Relaxed surfaces of Ba4Sb2O (I4/mmm)

Miller indices refer to the conventional cell with roughly a = 5.1 Å, c = 17.9 Å. A slab's termination, or an adsorbate's site, needn't be the most stable one. Unless it was free, the lattice is the bulk crystal's, which may come from another functional.

A (001) slab (8 Ba, 2 O and 4 Sb atoms), relaxed in r2SCAN+rVV10 with the first 4 atoms held:
14
Lattice="5.2474 0 0 0 5.2474 0 0 0 31.1345" pbc="T T F"
Sb 2.624 2.624 13.519
Ba 0 0 14.117
Ba 2.624 2.624 17.018
Sb 0 0 17.616
Ba 0 0 7.913
Sb 2.624 2.624 8.442
O 0 0 10.528
Ba 2.624 0 10.871
Ba 0 2.624 10.871
Ba 2.624 0 20.264
Ba 0 2.624 20.264
O 2.624 2.624 20.606
Sb 0 0 22.693
Ba 2.624 2.624 23.222

A (110) slab (16 Ba, 4 O and 8 Sb atoms), relaxed in r2SCAN+rVV10 with the first 12 atoms held:
28
Lattice="7.4209 0 0 -3.7105 9.1179 0 0 0 30.6418" pbc="T T F"
O 3.71 0 13.466
Sb 0 2.511 13.466
Ba 3.71 3.108 13.466
Ba 0 6.01 13.466
Sb 3.71 6.607 13.466
Ba 1.855 0 15.321
Ba 5.566 0 15.321
O 0 0 17.176
Sb 3.71 2.511 17.176
Ba 0 3.108 17.176
Ba 3.71 6.01 17.176
Sb 0 6.607 17.176
Ba 2.018 0 8.13
O 0.236 0 9.706
Sb 3.554 2.574 9.836
Sb -0.157 6.544 9.836
Ba -0.096 3.087 9.969
Ba 3.615 6.031 9.969
Ba 5.492 0 11.272
Ba 1.814 0 11.764
Ba 5.524 0 18.878
Ba 1.782 0 19.369
Ba 3.615 3.087 20.672
Ba -0.096 6.031 20.672
Sb -0.157 2.574 20.806
Sb 3.554 6.544 20.806
O 3.946 0 20.936
Ba 5.728 0 22.512

A (101) slab (12 Ba, 3 O and 6 Sb atoms), relaxed in r2SCAN+rVV10 with the first 7 atoms held:
21
Lattice="5.2474 0 0 -2.6237 9.4879 0 0 0 30.0687" pbc="T T F"
Ba 0 8.037 12.943
O 2.624 8.037 12.943
Ba 0 1.536 13.802
Sb 0 4.899 14.77
Ba 2.624 7.311 15.464
Sb 2.624 0.236 16.158
Ba 2.624 3.599 17.126
Ba -0.002 9.419 7.91
O -0.002 0.596 8.147
Ba 0 2.873 9.149
Sb -0.001 6.374 9.79
Ba 2.623 8.592 10.331
Sb 2.623 1.664 11.11
Ba 2.623 5.091 12.092
Ba 0 6.551 18.018
O 2.624 6.658 18.147
Ba 0 0.062 18.712
Sb 0 3.505 19.873
Ba 2.624 6.178 20.704
Sb 0 8.432 20.908
Ba 2.624 2.079 21.633

A (001) slab (12 Ba, 3 O and 6 Sb atoms), relaxed in r2SCAN+rVV10 with the first 7 atoms held:
21
Lattice="5.2474 0 0 0 5.2474 0 0 0 40.2525" pbc="T T F"
Ba 2.624 2.624 17.018
Sb 0 0 17.616
Ba 2.624 0 20.126
Ba 0 2.624 20.126
O 2.624 2.624 20.126
Sb 0 0 22.637
Ba 2.624 2.624 23.235
Ba 0 0 7.9
Sb 2.624 2.624 8.429
O 0 0 10.513
Ba 2.624 0 10.861
Ba 0 2.624 10.861
Sb 2.624 2.624 13.503
Ba 0 0 14.169
Ba 0 0 26.084
Sb 2.624 2.624 26.749
Ba 2.624 0 29.391
Ba 0 2.624 29.391
O 0 0 29.739
Sb 2.624 2.624 31.823
Ba 0 0 32.352
